Relaxed structures from a DFT study of the aqueous oxidation of the Si-Si bond of SiHF2-SiH3 (a cluster model of silicon) by peracetic acid; 3 further explicit waters, multistep oxidation

They can include metastable forms and fragments. Learned potentials proposed many of the starting structures.

The reactants' complex (2 C, 2 F, 14 H, 6 O and 2 Si atoms, singlet), relaxed in B3LYP-D4 in a continuum of water:
26
pbc="F F F"
F -2.74 -3.107 -1.301
Si -1.78 -1.839 -0.932
F -0.355 -2.586 -0.669
Si -1.688 -0.434 -2.804
O -0.205 0.179 -0.24
O -0.827 1.286 0.403
C -0.641 1.282 1.745
C -1.403 2.402 2.381
O 0.039 0.46 2.324
O 3.612 -0.677 0.055
O 1.535 -1.774 1.467
O 1.998 1.119 -1.141
H -2.299 -1.352 0.357
H -2.483 -1.016 -3.916
H -0.278 -0.284 -3.237
H -2.257 0.886 -2.44
H 4.25 -0.301 0.681
H -2.313 1.974 2.832
H -0.792 2.838 3.183
H -1.692 3.168 1.651
H 2.914 -1.103 0.617
H 2.674 0.498 -0.755
H 0.989 -0.988 1.689
H 1.016 -2.228 0.782
H 2.067 1.018 -2.104
H 0.66 0.579 -0.628

The products' complex (2 C, 2 F, 14 H, 6 O and 2 Si atoms, singlet), relaxed in B3LYP-D4 in a continuum of water:
26
pbc="F F F"
F -1.087 -3.439 -0.837
Si -0.21 -2.126 -0.231
F -1.237 -1.055 -0.954
Si 1.637 -3.536 -2.239
O 1.158 -2.459 -1.082
O -1.136 2.803 1.022
C -1.029 2.083 2.12
C -1.428 2.817 3.365
O -0.645 0.913 2.124
O 0.735 -0.64 0.489
O -0.713 1.661 -1.32
O 1.956 0.989 -1.183
H -0.474 -2.498 1.163
H 3.035 -3.198 -2.591
H 0.783 -3.421 -3.446
H 1.579 -4.923 -1.722
H -1.024 0.735 -1.313
H -0.861 3.758 3.436
H -1.25 2.198 4.252
H -2.495 3.081 3.299
H -0.931 2.292 0.177
H 0.2 -0.015 1.059
H 1.27 -0.072 -0.15
H -1.232 2.112 -2.005
H 1.096 1.383 -1.453
H 2.302 0.556 -1.978

An intermediate (2 C, 2 F, 14 H, 6 O and 2 Si atoms, singlet), relaxed in B3LYP-D4 in a continuum of water:
26
pbc="F F F"
F -1.333 -1.25 -3.666
Si -0.916 -1.026 -2.024
F 0.17 0.173 -2.431
Si -3.064 -0.254 -1.442
O -0.31 -0.947 -0.243
O -0.576 0.345 0.342
C -0.867 0.272 1.66
C -1.097 1.646 2.217
O -0.904 -0.767 2.282
O 2.909 0.206 -1.839
O 2.512 0.409 2.342
O 2.208 -1.086 0.264
H -0.355 -2.394 -1.902
H -4.104 -0.956 -2.242
H -3.186 1.2 -1.747
H -3.397 -0.443 -0.005
H 2.017 0.267 -2.237
H -1.242 2.393 1.427
H -1.969 1.615 2.885
H -0.214 1.92 2.816
H 3.442 -0.296 -2.477
H 2.593 -0.589 -0.548
H 2.176 -0.038 3.136
H 1.971 1.213 2.264
H 2.335 -0.493 1.089
H 1.201 -1.121 0.081

A reactant or product on its own (2 F, 4 H, 1 O and 2 Si atoms, singlet), relaxed in B3LYP-D4 in a continuum of water:
9
pbc="F F F"
F 2.496 -0.142 0.333
Si 1.369 0.4 -0.673
F 1.394 1.994 -0.487
O -0.054 -0.175 -0.25
Si -1.444 -0.472 0.603
H 1.749 0.068 -2.04
H -1.102 -0.649 2.031
H -2.049 -1.705 0.055
H -2.358 0.679 0.427
